Relaxed structures from a DFT study of H2O2 adsorbed on bare Cu(111)

They can include metastable forms and reference structures, such as a clean host or a free molecule. Learned potentials proposed many of the starting structures, and made any amorphous part.

A slab (Cu64H2O2), relaxed in r2SCAN+rVV10 with the first 32 atoms held:
68
Lattice="10.07 0 0 -5.035 8.7209 0 0 0 23" pbc="T T F"
Cu 0 1.454 5
Cu 2.518 1.454 5
Cu 5.035 1.454 5
Cu 7.553 1.454 5
Cu -1.259 3.634 5
Cu 1.259 3.634 5
Cu 3.776 3.634 5
Cu 6.294 3.634 5
Cu -2.518 5.814 5
Cu 0 5.814 5
Cu 2.518 5.814 5
Cu 5.035 5.814 5
Cu -3.776 7.994 5
Cu -1.259 7.994 5
Cu 1.259 7.994 5
Cu 3.776 7.994 5
Cu 1.259 0.727 7.056
Cu 3.776 0.727 7.056
Cu 6.294 0.727 7.056
Cu 8.811 0.727 7.056
Cu 0 2.907 7.056
Cu 2.518 2.907 7.056
Cu 5.035 2.907 7.056
Cu 7.553 2.907 7.056
Cu -1.259 5.087 7.056
Cu 1.259 5.087 7.056
Cu 3.776 5.087 7.056
Cu 6.294 5.087 7.056
Cu -2.518 7.267 7.056
Cu 0 7.267 7.056
Cu 2.518 7.267 7.056
Cu 5.035 7.267 7.056
Cu 2.481 0.02 9.093
Cu 4.997 0.021 9.097
Cu 7.517 0.02 9.097
Cu 10.036 0.019 9.094
Cu 1.222 2.209 9.112
Cu 3.741 2.199 9.095
Cu 6.256 2.201 9.099
Cu 8.775 2.195 9.088
Cu -0.029 4.384 9.123
Cu 2.475 4.376 9.104
Cu 4.999 4.383 9.093
Cu 7.511 4.384 9.086
Cu -1.289 6.557 9.11
Cu 1.213 6.558 9.108
Cu 3.747 6.565 9.084
Cu 6.257 6.564 9.092
Cu -0.054 1.469 11.118
Cu 2.479 1.47 11.129
Cu 4.988 1.48 11.132
Cu 7.501 1.476 11.133
Cu -1.341 3.641 11.086
Cu 3.744 3.657 11.121
Cu 6.242 3.66 11.136
Cu -2.579 5.837 11.12
Cu 4.992 5.84 11.132
Cu 2.501 5.855 11.086
Cu -3.821 8.019 11.128
Cu -1.312 8.029 11.13
Cu 1.216 8.031 11.122
Cu 3.734 8.02 11.13
Cu 1.224 3.642 11.175
Cu -0.057 5.857 11.174
O 0.988 4.122 13.417
O 0.168 5.357 13.419
H 1.845 4.502 13.678
H -0.688 4.976 13.678

A slab (Cu64H2O2), relaxed in r2SCAN+rVV10 with the first 32 atoms held:
68
Lattice="10.07 0 0 -5.035 8.7209 0 0 0 23" pbc="T T F"
Cu 0 1.454 5
Cu 2.518 1.454 5
Cu 5.035 1.454 5
Cu 7.553 1.454 5
Cu -1.259 3.634 5
Cu 1.259 3.634 5
Cu 3.776 3.634 5
Cu 6.294 3.634 5
Cu -2.518 5.814 5
Cu 0 5.814 5
Cu 2.518 5.814 5
Cu 5.035 5.814 5
Cu -3.776 7.994 5
Cu -1.259 7.994 5
Cu 1.259 7.994 5
Cu 3.776 7.994 5
Cu 1.259 0.727 7.056
Cu 3.776 0.727 7.056
Cu 6.294 0.727 7.056
Cu 8.811 0.727 7.056
Cu 0 2.907 7.056
Cu 2.518 2.907 7.056
Cu 5.035 2.907 7.056
Cu 7.553 2.907 7.056
Cu -1.259 5.087 7.056
Cu 1.259 5.087 7.056
Cu 3.776 5.087 7.056
Cu 6.294 5.087 7.056
Cu -2.518 7.267 7.056
Cu 0 7.267 7.056
Cu 2.518 7.267 7.056
Cu 5.035 7.267 7.056
Cu 2.491 0.015 9.112
Cu 4.988 0.015 9.117
Cu 7.517 0.021 9.094
Cu 10.033 0.023 9.09
Cu 1.22 2.201 9.088
Cu 3.74 2.203 9.089
Cu 6.261 2.203 9.092
Cu 8.775 2.201 9.097
Cu -0.037 4.381 9.095
Cu 2.482 4.38 9.098
Cu 4.998 4.381 9.101
Cu 7.516 4.378 9.093
Cu -1.296 6.573 9.118
Cu 1.223 6.561 9.097
Cu 3.741 6.561 9.097
Cu 6.256 6.561 9.091
Cu -0.044 1.479 11.124
Cu 2.466 1.499 11.107
Cu 4.993 1.498 11.109
Cu 7.508 1.481 11.125
Cu -1.305 3.658 11.127
Cu 1.213 3.658 11.13
Cu 3.73 3.659 11.136
Cu 6.248 3.66 11.133
Cu -2.577 5.826 11.111
Cu -0.038 5.825 11.119
Cu 2.477 5.837 11.127
Cu 4.988 5.839 11.133
Cu -3.84 8.017 11.11
Cu 1.232 8.02 11.116
Cu 3.733 8.021 11.13
Cu -1.304 8.017 11.212
H 3.708 1.123 13.328
O -1.33 7.942 13.384
H -2.226 7.667 13.639
O 3.825 0.5 14.078

A slab (Cu64H2O2), relaxed in r2SCAN+rVV10 with the first 32 atoms held:
68
Lattice="10.07 0 0 -5.035 8.7209 0 0 0 23" pbc="T T F"
Cu 0 1.454 5
Cu 2.518 1.454 5
Cu 5.035 1.454 5
Cu 7.553 1.454 5
Cu -1.259 3.634 5
Cu 1.259 3.634 5
Cu 3.776 3.634 5
Cu 6.294 3.634 5
Cu -2.518 5.814 5
Cu 0 5.814 5
Cu 2.518 5.814 5
Cu 5.035 5.814 5
Cu -3.776 7.994 5
Cu -1.259 7.994 5
Cu 1.259 7.994 5
Cu 3.776 7.994 5
Cu 1.259 0.727 7.056
Cu 3.776 0.727 7.056
Cu 6.294 0.727 7.056
Cu 8.811 0.727 7.056
Cu 0 2.907 7.056
Cu 2.518 2.907 7.056
Cu 5.035 2.907 7.056
Cu 7.553 2.907 7.056
Cu -1.259 5.087 7.056
Cu 1.259 5.087 7.056
Cu 3.776 5.087 7.056
Cu 6.294 5.087 7.056
Cu -2.518 7.267 7.056
Cu 0 7.267 7.056
Cu 2.518 7.267 7.056
Cu 5.035 7.267 7.056
Cu 2.493 0.005 9.11
Cu 5.002 0.004 9.132
Cu 7.499 0.01 9.114
Cu 10.057 0.01 9.111
Cu 1.224 2.193 9.079
Cu 3.751 2.193 9.086
Cu 6.272 2.194 9.078
Cu 8.781 2.194 9.073
Cu -0.03 4.395 9.119
Cu 2.487 4.373 9.088
Cu 5.013 4.375 9.091
Cu 7.524 4.392 9.117
Cu -3.787 6.564 9.112
Cu -1.276 6.558 9.136
Cu 1.225 6.56 9.108
Cu 3.753 6.562 9.08
Cu -0.05 1.491 11.119
Cu 2.483 1.522 11.092
Cu 5.014 1.516 11.103
Cu 7.523 1.482 11.117
Cu -1.287 3.615 11.117
Cu 1.241 3.625 11.117
Cu 6.255 3.633 11.118
Cu 3.751 3.652 11.132
Cu 2.533 5.807 11.084
Cu 4.984 5.813 11.095
Cu 3.738 8.016 11.107
Cu -2.554 5.735 11.17
Cu 0.01 5.747 11.184
Cu 1.273 8.041 11.209
Cu -3.892 8.068 11.184
Cu -1.271 8.108 11.155
O -2.552 7.264 12.432
O 0.449 6.979 12.656
H 1.072 6.669 13.323
H -2.381 7.256 13.379

A slab (Cu64H2O2), relaxed in rev-vdW-DF2 with the first 32 atoms held:
68
Lattice="10.204 0 0 -5.102 8.8369 0 0 0 23.3059" pbc="T T F"
Cu 0 1.473 5.066
Cu 2.551 1.473 5.066
Cu 5.102 1.473 5.066
Cu 7.653 1.473 5.066
Cu -1.276 3.682 5.066
Cu 1.276 3.682 5.066
Cu 3.826 3.682 5.066
Cu 6.378 3.682 5.066
Cu -2.551 5.891 5.066
Cu 0 5.891 5.066
Cu 2.551 5.891 5.066
Cu 5.102 5.891 5.066
Cu -3.826 8.1 5.066
Cu -1.276 8.1 5.066
Cu 1.276 8.1 5.066
Cu 3.826 8.1 5.066
Cu 1.276 0.737 7.15
Cu 3.826 0.737 7.15
Cu 6.378 0.737 7.15
Cu 8.928 0.737 7.15
Cu 0 2.946 7.15
Cu 2.551 2.946 7.15
Cu 5.102 2.946 7.15
Cu 7.653 2.946 7.15
Cu -1.276 5.155 7.15
Cu 1.276 5.155 7.15
Cu 3.826 5.155 7.15
Cu 6.378 5.155 7.15
Cu -2.551 7.364 7.15
Cu 0 7.364 7.15
Cu 2.552 7.364 7.15
Cu 5.102 7.364 7.15
Cu 2.515 0.019 9.207
Cu 5.069 0.021 9.207
Cu 7.623 0.021 9.21
Cu 10.171 0.02 9.216
Cu 1.242 2.228 9.213
Cu 3.794 2.228 9.217
Cu 6.344 2.229 9.219
Cu 8.895 2.226 9.211
Cu -0.034 4.449 9.236
Cu 2.518 4.437 9.215
Cu 5.069 4.438 9.215
Cu 7.619 4.437 9.21
Cu -1.299 6.641 9.23
Cu 1.232 6.641 9.235
Cu 3.794 6.648 9.212
Cu 6.344 6.649 9.209
Cu -0.04 1.494 11.275
Cu 2.51 1.495 11.278
Cu 5.061 1.496 11.284
Cu 7.613 1.496 11.28
Cu -1.328 3.693 11.261
Cu 1.243 3.691 11.266
Cu 3.791 3.703 11.275
Cu 6.336 3.704 11.28
Cu -2.607 5.911 11.258
Cu 2.529 5.914 11.263
Cu 5.064 5.915 11.278
Cu -3.865 8.123 11.273
Cu -1.32 8.143 11.256
Cu 1.238 8.142 11.257
Cu 3.788 8.125 11.274
Cu -0.039 5.911 11.354
H -0.064 7.75 13.515
O -0.073 5.831 13.584
H -0.988 5.558 13.816
O 0.027 7.128 14.282

A slab (Cu64H2O2), relaxed in vdW-DF2 with the first 32 atoms held:
68
Lattice="10.6168 0 0 -5.3084 9.1944 0 0 0 24.2489" pbc="T T F"
Cu 0 1.533 5.271
Cu 2.655 1.533 5.271
Cu 5.308 1.533 5.271
Cu 7.963 1.533 5.271
Cu -1.327 3.831 5.271
Cu 1.327 3.831 5.271
Cu 3.981 3.831 5.271
Cu 6.636 3.831 5.271
Cu -2.655 6.13 5.271
Cu 0 6.13 5.271
Cu 2.655 6.13 5.271
Cu 5.308 6.13 5.271
Cu -3.981 8.428 5.271
Cu -1.327 8.428 5.271
Cu 1.327 8.428 5.271
Cu 3.981 8.428 5.271
Cu 1.327 0.766 7.439
Cu 3.981 0.766 7.439
Cu 6.636 0.766 7.439
Cu 9.289 0.766 7.439
Cu 0 3.065 7.439
Cu 2.655 3.065 7.439
Cu 5.308 3.065 7.439
Cu 7.963 3.065 7.439
Cu -1.327 5.363 7.439
Cu 1.327 5.363 7.439
Cu 3.981 5.363 7.439
Cu 6.636 5.363 7.439
Cu -2.655 7.662 7.439
Cu 0 7.662 7.439
Cu 2.655 7.662 7.439
Cu 5.308 7.662 7.439
Cu 2.629 0.012 9.579
Cu 5.286 0.014 9.58
Cu 7.942 0.013 9.583
Cu 10.594 0.013 9.588
Cu 1.304 2.31 9.583
Cu 3.959 2.311 9.588
Cu 6.612 2.311 9.589
Cu 9.267 2.308 9.581
Cu -0.023 4.621 9.607
Cu 2.631 4.609 9.586
Cu 5.286 4.61 9.587
Cu 7.939 4.609 9.582
Cu -1.34 6.903 9.604
Cu 1.294 6.903 9.609
Cu 3.959 6.91 9.582
Cu 6.612 6.911 9.581
Cu -0.023 1.542 11.742
Cu 2.631 1.543 11.743
Cu 5.284 1.546 11.747
Cu 7.94 1.544 11.743
Cu -1.362 3.827 11.724
Cu 1.312 3.826 11.729
Cu 3.963 3.84 11.741
Cu 6.611 3.842 11.743
Cu -2.696 6.14 11.724
Cu 2.653 6.141 11.724
Cu 5.288 6.143 11.742
Cu -4.002 8.441 11.74
Cu 3.96 8.441 11.739
Cu -1.355 8.459 11.724
Cu 1.306 8.458 11.725
Cu -0.024 6.137 11.807
O 0.056 5.968 14.165
H -0.417 7.852 14.363
H -0.702 5.421 14.456
O -0.162 7.204 15.056

A slab (Cu64H2O2), relaxed in RPBE with the first 32 atoms held:
68
Lattice="10.3882 0 0 -5.1941 8.9965 0 0 0 23.7268" pbc="T T F"
Cu 0 1.5 5.158
Cu 2.598 1.5 5.158
Cu 5.194 1.5 5.158
Cu 7.792 1.5 5.158
Cu -1.299 3.749 5.158
Cu 1.299 3.749 5.158
Cu 3.895 3.749 5.158
Cu 6.493 3.749 5.158
Cu -2.598 5.998 5.158
Cu 0 5.998 5.158
Cu 2.598 5.998 5.158
Cu 5.194 5.998 5.158
Cu -3.895 8.247 5.158
Cu -1.299 8.247 5.158
Cu 1.299 8.247 5.158
Cu 3.895 8.247 5.158
Cu 1.299 0.75 7.279
Cu 3.895 0.75 7.279
Cu 6.493 0.75 7.279
Cu 9.089 0.75 7.279
Cu 0 2.999 7.279
Cu 2.598 2.999 7.279
Cu 5.194 2.999 7.279
Cu 7.792 2.999 7.279
Cu -1.299 5.248 7.279
Cu 1.299 5.248 7.279
Cu 3.895 5.248 7.279
Cu 6.493 5.248 7.279
Cu -2.598 7.497 7.279
Cu 0 7.497 7.279
Cu 2.598 7.497 7.279
Cu 5.194 7.497 7.279
Cu 2.562 0.02 9.378
Cu 5.16 0.021 9.376
Cu 7.756 0.02 9.38
Cu 10.354 0.02 9.38
Cu 1.264 2.269 9.38
Cu 3.861 2.269 9.38
Cu 6.458 2.269 9.38
Cu 9.055 2.269 9.38
Cu -0.035 4.519 9.382
Cu 2.562 4.518 9.381
Cu 5.16 4.518 9.38
Cu 7.756 4.518 9.38
Cu -1.333 6.767 9.378
Cu 1.264 6.767 9.38
Cu 3.861 6.767 9.381
Cu 6.458 6.767 9.38
Cu -0.042 1.523 11.472
Cu 2.556 1.522 11.473
Cu 5.152 1.521 11.474
Cu 7.749 1.524 11.473
Cu -1.341 3.773 11.472
Cu 1.257 3.772 11.472
Cu 3.854 3.772 11.472
Cu 6.45 3.772 11.472
Cu -2.639 6.023 11.472
Cu -0.043 6.024 11.475
Cu 2.555 6.022 11.472
Cu 5.153 6.022 11.472
Cu -3.937 8.271 11.471
Cu -1.34 8.272 11.468
Cu 1.254 8.272 11.471
Cu 3.854 8.271 11.471
H -0.126 8.14 14.28
O 0.105 8.203 15.23
O -0.062 6.795 15.633
H -0.856 6.874 16.195

A slab (Cu64H2O2), relaxed in rev-vdW-DF2 with the first 32 atoms held:
68
Lattice="10.204 0 0 -5.102 8.8369 0 0 0 23.3059" pbc="T T F"
Cu 0 1.473 5.066
Cu 2.551 1.473 5.066
Cu 5.102 1.473 5.066
Cu 7.653 1.473 5.066
Cu -1.276 3.682 5.066
Cu 1.276 3.682 5.066
Cu 3.826 3.682 5.066
Cu 6.378 3.682 5.066
Cu -2.551 5.891 5.066
Cu 0 5.891 5.066
Cu 2.551 5.891 5.066
Cu 5.102 5.891 5.066
Cu -3.826 8.1 5.066
Cu -1.276 8.1 5.066
Cu 1.276 8.1 5.066
Cu 3.826 8.1 5.066
Cu 1.276 0.737 7.15
Cu 3.826 0.737 7.15
Cu 6.378 0.737 7.15
Cu 8.928 0.737 7.15
Cu 0 2.946 7.15
Cu 2.551 2.946 7.15
Cu 5.102 2.946 7.15
Cu 7.653 2.946 7.15
Cu -1.276 5.155 7.15
Cu 1.276 5.155 7.15
Cu 3.826 5.155 7.15
Cu 6.378 5.155 7.15
Cu -2.551 7.364 7.15
Cu 0 7.364 7.15
Cu 2.552 7.364 7.15
Cu 5.102 7.364 7.15
Cu 2.527 0.004 9.226
Cu 5.074 0.002 9.249
Cu 7.601 0.006 9.235
Cu 10.194 0.008 9.23
Cu 1.243 2.22 9.196
Cu 3.805 2.22 9.203
Cu 6.361 2.221 9.195
Cu 8.901 2.221 9.191
Cu 2.524 4.428 9.204
Cu 5.084 4.431 9.208
Cu 7.629 4.45 9.235
Cu -0.027 4.454 9.239
Cu 1.244 6.646 9.23
Cu 3.808 6.649 9.196
Cu -3.832 6.651 9.234
Cu -1.289 6.644 9.258
Cu 2.519 1.542 11.236
Cu 5.088 1.533 11.249
Cu 2.577 5.878 11.224
Cu 5.057 5.886 11.239
Cu -0.047 1.509 11.267
Cu 7.628 1.497 11.264
Cu -1.297 3.659 11.265
Cu 1.263 3.67 11.264
Cu 3.807 3.696 11.28
Cu 6.344 3.677 11.265
Cu -2.582 5.8 11.317
Cu 0.017 5.82 11.336
Cu 3.791 8.118 11.255
Cu -3.946 8.176 11.336
Cu -1.282 8.225 11.285
Cu 1.292 8.144 11.367
O -2.564 7.362 12.571
O 0.489 7.045 12.829
H 1.14 6.715 13.475
H -2.394 7.353 13.529

A slab (Cu64H2O2), relaxed in vdW-DF2 with the first 32 atoms held:
68
Lattice="10.6168 0 0 -5.3084 9.1944 0 0 0 24.2489" pbc="T T F"
Cu 0 1.533 5.271
Cu 2.655 1.533 5.271
Cu 5.308 1.533 5.271
Cu 7.963 1.533 5.271
Cu -1.327 3.831 5.271
Cu 1.327 3.831 5.271
Cu 3.981 3.831 5.271
Cu 6.636 3.831 5.271
Cu -2.655 6.13 5.271
Cu 0 6.13 5.271
Cu 2.655 6.13 5.271
Cu 5.308 6.13 5.271
Cu -3.981 8.428 5.271
Cu -1.327 8.428 5.271
Cu 1.327 8.428 5.271
Cu 3.981 8.428 5.271
Cu 1.327 0.766 7.439
Cu 3.981 0.766 7.439
Cu 6.636 0.766 7.439
Cu 9.289 0.766 7.439
Cu 0 3.065 7.439
Cu 2.655 3.065 7.439
Cu 5.308 3.065 7.439
Cu 7.963 3.065 7.439
Cu -1.327 5.363 7.439
Cu 1.327 5.363 7.439
Cu 3.981 5.363 7.439
Cu 6.636 5.363 7.439
Cu -2.655 7.662 7.439
Cu 0 7.662 7.439
Cu 2.655 7.662 7.439
Cu 5.308 7.662 7.439
Cu 9.275 2.3 9.547
Cu 1.304 2.299 9.554
Cu 3.973 2.304 9.566
Cu 6.636 2.306 9.554
Cu -2.663 4.63 9.608
Cu -0.015 4.634 9.615
Cu 2.636 4.596 9.568
Cu 5.304 4.601 9.572
Cu -3.966 6.913 9.616
Cu 1.302 6.909 9.613
Cu 3.976 6.913 9.558
Cu -5.297 9.191 9.6
Cu -2.661 9.182 9.61
Cu -0.022 9.184 9.632
Cu 2.603 9.189 9.606
Cu -1.325 6.913 9.664
Cu -0.039 1.566 11.725
Cu 2.635 1.621 11.684
Cu 5.321 1.613 11.698
Cu 7.958 1.554 11.718
Cu -1.331 3.775 11.721
Cu 1.342 3.792 11.723
Cu 3.982 3.838 11.744
Cu 6.614 3.807 11.724
Cu 2.719 6.091 11.666
Cu 5.272 6.105 11.685
Cu 3.953 8.435 11.708
Cu -2.675 5.955 11.8
Cu 0.046 5.966 11.816
Cu -4.15 8.531 11.823
Cu 1.398 8.505 11.843
Cu -1.303 8.646 11.782
O -2.665 7.647 12.969
O 0.442 7.359 13.237
H -2.546 7.644 13.933
H 0.988 7.096 13.997

A slab (Cu64H2O2), relaxed in RPBE with the first 32 atoms held:
68
Lattice="10.3882 0 0 -5.1941 8.9965 0 0 0 23.7268" pbc="T T F"
Cu 0 1.5 5.158
Cu 2.598 1.5 5.158
Cu 5.194 1.5 5.158
Cu 7.792 1.5 5.158
Cu -1.299 3.749 5.158
Cu 1.299 3.749 5.158
Cu 3.895 3.749 5.158
Cu 6.493 3.749 5.158
Cu -2.598 5.998 5.158
Cu 0 5.998 5.158
Cu 2.598 5.998 5.158
Cu 5.194 5.998 5.158
Cu -3.895 8.247 5.158
Cu -1.299 8.247 5.158
Cu 1.299 8.247 5.158
Cu 3.895 8.247 5.158
Cu 1.299 0.75 7.279
Cu 3.895 0.75 7.279
Cu 6.493 0.75 7.279
Cu 9.089 0.75 7.279
Cu 0 2.999 7.279
Cu 2.598 2.999 7.279
Cu 5.194 2.999 7.279
Cu 7.792 2.999 7.279
Cu -1.299 5.248 7.279
Cu 1.299 5.248 7.279
Cu 3.895 5.248 7.279
Cu 6.493 5.248 7.279
Cu -2.598 7.497 7.279
Cu 0 7.497 7.279
Cu 2.598 7.497 7.279
Cu 5.194 7.497 7.279
Cu 2.573 0.004 9.388
Cu 7.736 0.003 9.403
Cu 10.38 0.007 9.394
Cu 1.265 2.261 9.358
Cu 3.876 2.258 9.365
Cu 6.476 2.261 9.358
Cu 9.061 2.261 9.354
Cu -0.026 4.538 9.409
Cu 2.57 4.505 9.365
Cu 5.177 4.509 9.37
Cu 7.767 4.532 9.402
Cu -3.898 6.77 9.399
Cu -1.31 6.763 9.428
Cu 1.268 6.765 9.396
Cu 3.878 6.768 9.357
Cu -0.028 8.994 9.422
Cu 2.565 1.574 11.427
Cu 5.181 1.556 11.445
Cu 2.635 5.977 11.41
Cu 5.151 5.987 11.431
Cu 3.863 8.264 11.447
Cu -0.047 1.535 11.461
Cu 7.765 1.521 11.459
Cu -1.319 3.726 11.46
Cu 1.288 3.735 11.456
Cu 6.461 3.74 11.461
Cu 3.88 3.759 11.472
Cu -2.626 5.904 11.522
Cu -4.016 8.323 11.532
Cu -1.318 8.375 11.484
Cu 0.031 5.928 11.552
Cu 1.316 8.281 11.583
O -2.611 7.494 12.801
O 0.563 7.138 13.083
H 1.255 6.777 13.663
H -2.454 7.49 13.759
